Relaxed structures: Fm-3m Al(100) on Pm-3m Ti3AlC(100)

9 cells of Al(100) on 4 of Ti3AlC(100), with [01-1] along [010]; the film is strained by −1.3% and −1.3% in the plane and +1.7% along its normal. The learned potential PET-MAD placed the film on the substrate, for up to three pairs of terminations. DFT then relaxed up to 6 Å on each side of the interface, with the rest of the substrate held and the rest of the film rigid, and the same atoms of each slab alone.

The interface (Al66C12Ti36), relaxed in r2SCAN+rVV10:
114
Lattice="8.326 0 0 0 8.326 0 0 0 35.84" pbc="T T F"
Ti 2.081 2.083 6.507
Ti 6.244 2.083 6.507
Ti 2.081 6.246 6.507
Ti 6.244 6.246 6.507
Al 0.003 0.002 6.59
Al 4.166 0.002 6.59
Al 0.003 4.165 6.59
Al 4.166 4.165 6.59
Ti 0 2.081 8.53
C 2.082 2.081 8.521
Ti 4.163 2.081 8.53
C 6.245 2.081 8.521
Ti 2.085 4.162 8.532
Ti 6.248 4.162 8.532
Ti 0 6.244 8.53
C 2.082 6.244 8.521
Ti 4.163 6.244 8.53
C 6.245 6.244 8.521
Ti 2.085 8.325 8.532
Ti 6.248 8.325 8.532
Al 0.001 0.003 10.604
Al 4.164 0.003 10.604
Ti 2.085 2.082 10.597
Ti 6.247 2.082 10.597
Al 0.001 4.166 10.604
Al 4.164 4.166 10.604
Ti 2.085 6.245 10.597
Ti 6.247 6.245 10.597
Ti 0.002 2.007 12.636
Ti 1.988 4.162 12.636
Ti 6.342 4.162 12.636
Ti 0.002 6.315 12.636
C 2.084 2.078 12.697
C 6.247 2.078 12.696
Ti 4.165 2.166 12.711
C 2.083 6.246 12.697
Ti 4.165 6.157 12.709
C 6.246 6.246 12.697
Ti 2.14 8.325 12.699
Ti 6.191 8.325 12.699
Al 4.164 4.16 14.633
Al 4.166 -0.001 14.669
Al 0.002 4.163 14.693
Al 0.002 8.319 14.745
Ti 1.968 2.147 14.791
Ti 6.362 2.148 14.789
Ti 1.976 6.168 14.79
Ti 6.353 6.169 14.79
Ti 4.162 2.356 16.689
Ti 4.166 5.953 16.705
Ti 2.439 8.316 16.746
Ti 5.888 8.317 16.753
C 2.08 2.113 16.914
C 6.249 2.117 16.903
C 2.082 6.188 16.913
C 6.249 6.189 16.915
Ti 0.001 1.572 17.069
Ti 1.543 4.149 17.095
Ti 6.791 4.154 17.096
Ti 0.003 6.721 17.058
Al 4.162 8.286 18.843
Al 5.646 2.377 18.939
Al 2.72 2.424 18.96
Al 2.704 5.845 18.964
Al 5.61 5.824 18.974
Al 1.308 8.306 19.102
Al 7.027 8.266 19.105
Al 0.015 2.793 19.378
Al 8.322 5.475 19.364
Al 4.175 4.122 21.092
Al 4.178 1.334 21.247
Al 1.492 4.135 21.191
Al 6.859 4.122 21.197
Al 1.417 1.367 21.329
Al 6.939 1.356 21.323
Al 1.408 6.897 21.321
Al 4.17 6.913 21.252
Al 6.93 6.886 21.333
Al 5.542 2.748 23.271
Al 0.011 2.76 23.268
Al 2.809 2.752 23.272
Al 0.013 5.484 23.267
Al 2.808 5.497 23.271
Al 5.539 5.496 23.275
Al 0.011 8.286 23.296
Al 2.807 8.287 23.297
Al 5.541 8.287 23.297
Al 1.399 1.347 25.26
Al 4.175 1.347 25.26
Al 6.95 1.347 25.26
Al 1.399 4.122 25.26
Al 4.175 4.122 25.26
Al 6.95 4.122 25.26
Al 1.399 6.897 25.26
Al 4.175 6.897 25.26
Al 6.95 6.897 25.26
Al 0.01 2.733 27.297
Al 2.785 2.733 27.297
Al 5.56 2.733 27.297
Al 0.01 5.508 27.297
Al 2.785 5.508 27.297
Al 5.56 5.508 27.297
Al 0.01 8.284 27.297
Al 2.785 8.284 27.297
Al 5.56 8.284 27.297
Al 1.398 1.344 29.346
Al 4.173 1.344 29.346
Al 6.949 1.344 29.346
Al 1.398 4.119 29.346
Al 4.173 4.119 29.346
Al 6.949 4.119 29.346
Al 1.398 6.895 29.346
Al 4.173 6.895 29.346
Al 6.949 6.895 29.346

The strained slab of Fm-3m Al(100) alone (Al54), relaxed in r2SCAN+rVV10:
54
Lattice="8.326 0 0 0 8.326 0 0 0 24" pbc="T T F"
Al 0.019 2.699 7.104
Al 2.795 2.699 7.104
Al 5.57 2.699 7.104
Al 0.019 5.475 7.104
Al 2.795 5.475 7.104
Al 5.57 5.475 7.104
Al 0.019 8.25 7.104
Al 2.795 8.25 7.104
Al 5.57 8.25 7.104
Al 1.407 1.312 9.082
Al 4.182 1.312 9.082
Al 6.958 1.312 9.082
Al 1.407 4.087 9.082
Al 4.182 4.087 9.082
Al 6.958 4.087 9.082
Al 1.407 6.863 9.082
Al 4.182 6.863 9.082
Al 6.958 6.863 9.082
Al 0.019 2.7 11.002
Al 2.795 2.7 11.002
Al 5.57 2.7 11.002
Al 0.019 5.475 11.002
Al 2.795 5.475 11.002
Al 5.57 5.475 11.002
Al 0.019 8.251 11.002
Al 2.795 8.251 11.002
Al 5.57 8.251 11.002
Al 1.407 1.312 13.018
Al 4.182 1.312 13.018
Al 6.958 1.312 13.018
Al 1.407 4.088 13.018
Al 4.182 4.088 13.018
Al 6.958 4.088 13.018
Al 1.407 6.863 13.018
Al 4.182 6.863 13.018
Al 6.958 6.863 13.018
Al 0.017 2.699 15.055
Al 2.793 2.699 15.055
Al 5.568 2.699 15.055
Al 0.017 5.474 15.055
Al 2.793 5.474 15.055
Al 5.568 5.474 15.055
Al 0.017 8.25 15.055
Al 2.793 8.25 15.055
Al 5.568 8.25 15.055
Al 1.405 1.31 17.104
Al 4.181 1.31 17.104
Al 6.956 1.31 17.104
Al 1.405 4.085 17.104
Al 4.181 4.085 17.104
Al 6.956 4.085 17.104
Al 1.405 6.861 17.104
Al 4.181 6.861 17.104
Al 6.956 6.861 17.104

The interface (Al66C12Ti36), relaxed in r2SCAN+rVV10:
114
Lattice="8.326 0 0 0 8.326 0 0 0 36" pbc="T T F"
C 2.081 2.08 6.579
C 6.244 2.08 6.579
C 2.081 6.243 6.579
C 6.244 6.243 6.579
Ti 0 2.081 6.866
Ti 4.162 2.081 6.866
Ti 2.08 4.161 6.866
Ti 6.243 4.161 6.866
Ti 0 6.244 6.866
Ti 4.162 6.244 6.866
Ti 2.08 8.324 6.866
Ti 6.243 8.324 6.866
Al 4.162 0.001 8.765
Al 8.325 0.001 8.765
Ti 2.08 2.081 8.795
Ti 6.243 2.081 8.795
Al 4.162 4.164 8.765
Al 8.325 4.164 8.765
Ti 2.08 6.244 8.795
Ti 6.243 6.244 8.795
C 2.078 2.08 10.851
Ti 4.159 2.078 10.861
C 6.241 2.08 10.851
Ti 8.322 2.078 10.861
Ti 2.083 4.162 10.862
Ti 6.246 4.162 10.862
C 2.078 6.243 10.851
Ti 4.159 6.241 10.861
C 6.241 6.243 10.851
Ti 8.322 6.241 10.861
Ti 2.083 8.325 10.862
Ti 6.246 8.325 10.862
Ti 2.017 2.143 12.941
Ti 6.307 2.143 12.941
Al 4.162 4.161 12.898
Al 8.325 4.162 12.944
Ti 2.018 6.179 12.941
Ti 6.307 6.179 12.941
Al -0.001 8.324 12.898
Al 4.162 8.324 12.938
Ti 1.988 -0.001 14.892
Ti 6.336 -0.001 14.892
Ti 4.162 2.174 14.893
Ti 4.162 6.151 14.893
C 2.075 2.087 15.046
C 6.249 2.086 15.046
C 2.075 6.238 15.046
C 6.249 6.238 15.046
Ti 8.325 2.138 15.112
Ti 2.023 4.162 15.113
Ti 6.301 4.162 15.112
Ti 8.325 6.187 15.112
Al 4.163 0 16.474
Al -0.001 0 16.936
Al 4.162 4.163 16.936
Ti 2.337 1.825 17.143
Ti 5.988 1.826 17.143
Ti 2.337 6.501 17.142
Ti 5.988 6.5 17.142
Al 8.324 4.164 17.251
Al 4.162 0.003 19.068
Al 1.433 0.003 19.275
Al 6.891 0.003 19.275
Al 4.162 2.732 19.275
Al 4.162 5.599 19.274
Al 1.379 2.787 19.457
Al 6.946 2.787 19.457
Al 1.379 5.546 19.458
Al 6.946 5.546 19.458
Al 0 1.371 21.328
Al 2.8 1.367 21.315
Al 5.525 1.367 21.315
Al 2.797 4.167 21.328
Al 5.528 4.168 21.328
Al 0 6.965 21.328
Al 2.801 6.968 21.315
Al 5.525 6.968 21.315
Al 0 4.168 21.391
Al 1.393 0.005 23.314
Al 4.163 0.005 23.314
Al 6.932 0.005 23.314
Al 1.395 2.773 23.299
Al 4.163 2.775 23.314
Al 6.931 2.773 23.299
Al 1.395 5.563 23.299
Al 4.163 5.561 23.314
Al 6.931 5.563 23.299
Al 0 1.393 25.3
Al 2.775 1.393 25.3
Al 5.551 1.393 25.3
Al 0 4.168 25.3
Al 2.775 4.168 25.3
Al 5.551 4.168 25.3
Al 0 6.944 25.3
Al 2.775 6.944 25.3
Al 5.551 6.944 25.3
Al 1.386 0.004 27.336
Al 4.161 0.004 27.336
Al 6.936 0.004 27.336
Al 1.386 2.78 27.336
Al 4.161 2.78 27.336
Al 6.936 2.78 27.336
Al 1.386 5.555 27.336
Al 4.161 5.555 27.336
Al 6.936 5.555 27.336
Al 2.774 1.391 29.386
Al 5.549 1.391 29.386
Al 8.324 1.391 29.386
Al 2.774 4.166 29.386
Al 5.549 4.166 29.386
Al 8.324 4.166 29.386
Al 2.774 6.941 29.386
Al 5.549 6.941 29.386
Al 8.324 6.941 29.386
